Relaxed surfaces of CaRbAs (P4/nmm)

Miller indices refer to the conventional cell with roughly a = 5.1 Å, c = 7.7 Å. A slab's termination, or an adsorbate's site, needn't be the most stable one. Unless it was free, the lattice is the bulk crystal's, which may come from another functional.

A (001) slab (4 As, 4 Ca and 4 Rb atoms), relaxed in r2SCAN+rVV10:
12
Lattice="5.0182 0 0 0 5.0182 0 0 0 29.521" pbc="T T F"
Rb 3.764 3.764 7.777
As 1.255 1.255 9.206
Ca 3.764 1.255 10.753
Ca 1.255 3.764 10.753
As 3.764 3.764 12.281
Rb 1.255 1.255 13.746
Rb 3.764 3.764 15.775
As 1.255 1.255 17.24
Ca 3.764 1.255 18.768
Ca 1.255 3.764 18.768
As 3.764 3.764 20.315
Rb 1.255 1.255 21.744

A (001) slab (6 As, 6 Ca and 6 Rb atoms), relaxed in r2SCAN+rVV10 with the first 8 atoms held:
18
Lattice="5.0182 0 0 0 5.0182 0 0 0 37.3199" pbc="T T F"
Rb 1.255 1.255 13.772
Rb 3.764 3.764 15.749
As 1.255 1.255 17.165
Ca 3.764 1.255 18.66
Ca 1.255 3.764 18.66
As 3.764 3.764 20.155
Rb 1.255 1.255 21.571
Rb 3.764 3.764 23.548
Rb 3.764 3.764 7.777
As 1.255 1.255 9.206
Ca 3.764 1.255 10.753
Ca 1.255 3.764 10.753
As 3.764 3.764 12.281
As 1.255 1.255 25.038
Ca 3.764 1.255 26.567
Ca 1.255 3.764 26.567
As 3.764 3.764 28.114
Rb 1.255 1.255 29.543
